Relaxed structures: Al0.1875Ga0.8125N/In0.3125Al0.625Ga0.0625N on Al0.1875Ga0.8125N(0001)

Each layer is strained to the substrate's lattice, and an alloy is one quasirandom cell.

Bulk In0.3125Al0.625Ga0.0625N, strained in its (0001) plane (10 Al, 1 Ga, 5 In and 16 N atoms), relaxed in r2SCAN+rVV10:
32
Lattice="6.334 0 0 -3.167 5.4854 0 0 0 10.625" pbc="T T T"
N 1.72 0.838 0.602
N 4.62 0.859 0.66
N 3.178 3.654 0.68
N -0.011 3.814 0.679
In 0.019 1.824 1.327
Al 3.159 1.821 1.317
Al -1.593 4.593 1.298
Al 1.593 4.587 1.287
N 1.702 4.632 3.178
N -1.695 4.651 3.168
N 3.156 1.833 3.256
N 0.017 1.705 3.427
Al 1.595 0.883 3.928
Al 4.744 0.898 3.871
Al 3.184 3.681 3.851
In -0.008 3.708 4.006
N 4.731 0.88 5.713
N 1.605 0.743 5.82
N 3.311 3.727 5.759
N -0.114 3.707 6.113
Al -1.613 4.572 6.638
In -0.002 1.746 6.713
In 3.172 1.836 6.654
In 1.647 4.567 6.726
N -1.662 4.604 8.609
N 3.163 1.843 8.815
N -0.017 1.784 8.881
N 1.624 4.602 8.855
Al 1.597 0.894 9.363
Al 4.715 0.916 9.429
Ga -0.04 3.698 9.355
Al 3.176 3.665 9.399

A superlattice of the two layers (22 Al, 19 Ga, 7 In and 48 N atoms), relaxed in r2SCAN:
96
Lattice="6.334 0 0 -3.167 5.4854 0 0 0 31.377" pbc="T T T"
N 3.158 3.612 0.509
N 1.589 0.935 0.58
N 4.728 0.934 0.574
N -0.008 3.616 0.782
Al -0.009 1.791 1.22
Al 3.16 1.826 1.198
Ga -1.62 4.568 1.261
Ga 1.604 4.569 1.26
N -0.006 1.799 3.115
N 3.162 1.867 3.115
N -1.636 4.545 3.208
N 1.627 4.545 3.208
Ga 1.583 0.914 3.799
Ga 4.741 0.914 3.8
Ga -0.004 3.634 3.783
Al 3.163 3.637 3.817
N -0.002 3.646 5.747
N 3.165 3.643 5.712
N 1.584 0.912 5.752
N 4.746 0.912 5.753
Ga -0.001 1.822 6.403
Ga 3.165 1.825 6.404
Ga -1.588 4.562 6.39
Ga 1.585 4.562 6.39
N 0.002 1.824 8.358
N 3.169 1.824 8.356
N -1.581 4.572 8.354
N 1.585 4.572 8.354
Ga 1.586 0.915 9.018
Ga 4.754 0.915 9.017
Ga 0.003 3.654 9.008
Ga 3.17 3.655 8.999
N 3.174 3.619 10.947
N 1.589 0.956 10.99
N 4.758 0.956 10.989
N 0.007 3.619 10.969
Al 0.006 1.83 11.594
Al 3.175 1.837 11.577
Ga -1.583 4.569 11.59
Ga 1.597 4.57 11.591
N 0.008 1.838 13.501
N 3.178 1.888 13.471
N -1.615 4.553 13.542
N 1.637 4.555 13.543
Ga 1.616 0.923 14.136
Ga 4.737 0.923 14.145
Ga 0.012 3.68 14.164
Al 3.178 3.652 14.172
N 1.73 0.861 16.072
N 4.634 0.862 16.089
N 3.18 3.654 16.096
N 0.015 3.811 16.114
Al -1.58 4.595 16.708
Al 1.609 4.59 16.719
In 0.021 1.829 16.778
Al 3.176 1.834 16.751
N 1.716 4.642 18.62
N -1.685 4.654 18.597
N 3.172 1.838 18.701
N 0.026 1.711 18.884
Al 4.755 0.903 19.321
Al 3.196 3.688 19.291
Al 1.607 0.885 19.364
In 0.002 3.718 19.446
N 4.735 0.88 21.17
N 3.315 3.731 21.212
N 1.612 0.743 21.269
N -0.11 3.71 21.563
In 3.176 1.839 22.106
Al -1.609 4.573 22.09
In 0.005 1.75 22.162
In 1.649 4.567 22.183
N -1.666 4.605 24.077
N -0.021 1.785 24.347
N 3.155 1.845 24.28
N 1.618 4.601 24.323
Al 1.591 0.894 24.83
Ga -0.045 3.698 24.827
Al 4.708 0.917 24.888
Al 3.171 3.666 24.866
N 1.709 0.837 26.705
N 4.604 0.859 26.746
N 3.167 3.656 26.786
N -0.024 3.815 26.794
In -0.001 1.814 27.422
Al 3.152 1.819 27.412
Al -1.609 4.597 27.41
Al 1.584 4.597 27.387
N -1.722 4.662 29.3
N 1.699 4.657 29.286
N 3.151 1.828 29.362
N -0.01 1.694 29.529
Al 1.581 0.907 30.041
Al 4.729 0.905 30.03
Al 3.154 3.671 29.962
In -0.009 3.707 30.055

A superlattice of the two layers (18 Al, 21 Ga, 9 In and 48 N atoms), relaxed in r2SCAN:
96
Lattice="6.334 0 0 -3.167 5.4854 0 0 0 31.377" pbc="T T T"
N -1.669 4.552 0.549
N -0.027 1.81 0.744
N 3.146 1.867 0.753
N 1.602 4.55 0.8
Ga 1.562 0.884 1.321
Ga -0.055 3.662 1.294
Al 3.164 3.661 1.335
Ga 4.725 0.914 1.378
N -0.027 3.658 3.249
N 3.168 3.656 3.22
N 1.572 0.898 3.263
N 4.734 0.911 3.301
Ga -0.009 1.827 3.898
Ga 3.15 1.831 3.899
Ga -1.599 4.564 3.918
Ga 1.573 4.557 3.888
N -0.003 1.825 5.839
N 3.157 1.826 5.838
N 1.578 4.566 5.836
N -1.591 4.57 5.855
Ga 1.578 0.916 6.493
Ga 4.744 0.912 6.48
Ga -0.003 3.651 6.483
Ga 3.159 3.651 6.483
N 4.75 0.949 8.434
N 1.585 0.95 8.443
N 0.001 3.615 8.422
N 3.166 3.614 8.416
Al -0.001 1.823 9.024
Al 3.17 1.826 9.026
Ga -1.584 4.565 9.038
Ga 1.586 4.568 9.039
N 0.003 1.826 10.901
N 3.175 1.867 10.906
N -1.611 4.547 10.977
N 1.622 4.549 10.978
Ga 1.596 0.922 11.554
Ga 4.751 0.921 11.566
Ga 0.007 3.646 11.586
Al 3.173 3.642 11.562
N 3.177 3.638 13.439
N 1.604 0.919 13.486
N 4.753 0.918 13.506
N 0.013 3.649 13.533
Ga 0.018 1.807 14.142
Ga -1.594 4.573 14.111
Ga 1.618 4.566 14.128
Ga 3.171 1.834 14.163
N -1.689 4.637 16.03
N 0.027 1.692 16.07
N 3.171 1.832 16.135
N 1.72 4.623 16.061
Al 1.587 0.886 16.702
Al 4.776 0.906 16.656
Al 3.199 3.675 16.698
In 0 3.662 16.776
N 4.774 0.914 18.493
N 1.598 0.76 18.594
N 3.322 3.733 18.58
N -0.103 3.72 18.884
In 3.184 1.832 19.416
Al -1.599 4.587 19.412
In 0.019 1.772 19.516
In 1.652 4.591 19.485
N -1.65 4.618 21.373
N 3.171 1.851 21.573
N 1.632 4.614 21.614
N -0.008 1.796 21.665
Al 1.608 0.903 22.12
Ga -0.03 3.713 22.114
Al 3.184 3.674 22.144
Al 4.72 0.925 22.184
N 1.727 0.844 23.976
N 4.622 0.866 24.033
N 3.183 3.661 24.043
N -0.006 3.823 24.055
Al 1.6 4.594 24.643
In 0.023 1.829 24.682
Al 3.163 1.83 24.675
Al -1.592 4.599 24.655
N 1.708 4.637 26.525
N -1.702 4.655 26.516
N 3.154 1.838 26.604
N 0.015 1.708 26.781
Al 4.739 0.9 27.207
Al 3.182 3.684 27.194
Al 1.596 0.884 27.264
In -0.008 3.719 27.328
N 4.709 0.868 29.043
N 1.607 0.732 29.149
N 3.302 3.724 29.097
N -0.121 3.712 29.426
In -0.009 1.746 29.983
In 3.161 1.833 29.982
Al -1.618 4.564 29.959
In 1.635 4.561 30.054
